Relaxed structures: Pn-3m Ag2O(110) on F-43m GaAs(110)

2 cells of Ag2O(110) on 3 of GaAs(110), with [1-10] along [1-1-2]; the film is strained by +3.5% and +3.5% in the plane and −7.0% along its normal. The learned potential PET-MAD placed the film on the substrate, for up to three pairs of terminations. DFT then relaxed up to 6 Å on each side of the interface, with the rest of the substrate held and the rest of the film rigid, and the same atoms of each slab alone.

The strained slab of Pn-3m Ag2O(110) alone (56 Ag and 28 O atoms), relaxed in r2SCAN+rVV10:
84
Lattice="3.9949 5.6497 0 -7.9899 5.6497 0 0 0 33.6" pbc="T T F"
Ag -1.997 1.788 6.895
Ag -4.004 7.442 6.884
O 0.046 2.408 7.209
O -3.896 5.311 7.203
O -0.05 6.829 7.203
O -4.099 9.576 7.196
Ag -4.266 3.267 7.5
Ag 1.848 3.445 7.506
Ag -1.854 5.799 7.505
Ag -7.715 5.969 7.507
Ag -0.799 3.29 8.917
Ag -5.009 5.808 8.912
Ag 0.786 5.941 8.913
Ag -2.986 9.073 8.905
O 1.987 5.176 10.443
O -6.127 6.676 10.449
O -1.874 8.196 10.441
Ag -0.069 0.263 10.496
Ag 1.912 3.1 10.498
Ag -3.937 3.307 10.496
O -1.998 4.045 10.453
Ag -1.92 6.121 10.498
Ag -1.006 3.181 12.025
Ag -5.001 6.006 12.025
Ag 0.986 6.022 12.018
Ag -3.009 8.847 12.018
Ag -0.016 0.362 13.583
O 0.084 2.416 13.583
Ag -4.011 3.187 13.583
Ag 1.991 3.187 13.579
O -3.911 5.241 13.583
Ag -2.004 6.012 13.579
O -0.099 6.783 13.58
O -4.094 9.608 13.58
Ag -1.011 3.197 15.127
Ag -5.006 6.022 15.127
Ag 0.991 6.006 15.134
Ag -3.004 8.831 15.134
Ag -0.006 0.362 16.688
Ag -4.002 3.187 16.688
Ag 1.982 3.187 16.692
O -2.096 3.959 16.689
O 2.081 5.241 16.692
Ag -2.013 6.012 16.692
O -6.091 6.783 16.689
O -1.914 8.066 16.692
Ag -1.006 3.181 18.243
Ag -5.001 6.006 18.243
Ag 0.986 6.022 18.236
Ag -3.009 8.847 18.236
Ag -0.016 0.362 19.8
O 0.084 2.416 19.801
Ag -4.011 3.187 19.8
Ag 1.991 3.187 19.797
O -3.911 5.241 19.801
Ag -2.004 6.012 19.797
O -0.099 6.783 19.797
O -4.094 9.608 19.797
Ag -1.011 3.197 21.345
Ag -5.006 6.022 21.345
Ag 0.991 6.006 21.352
Ag -3.004 8.831 21.352
Ag 0.04 0.357 22.919
Ag -3.955 3.182 22.919
Ag 2.028 3.166 22.922
O 2.101 5.243 22.889
Ag -1.967 5.991 22.922
O -1.894 8.068 22.889
O -2.006 3.91 23.001
O -6.001 6.735 23.001
Ag 0.809 6.169 24.285
Ag -3.186 8.994 24.285
Ag -0.841 3.102 24.537
Ag -4.836 5.926 24.537
O 0.295 2.319 26.041
Ag -3.653 3.115 25.957
O -3.7 5.144 26.041
Ag -1.772 5.778 25.957
Ag -7.648 5.939 25.957
Ag -5.767 8.603 25.957
O 0.065 6.72 26.222
O -3.93 9.545 26.222
Ag 1.805 5.491 26.753
Ag -2.19 8.316 26.753
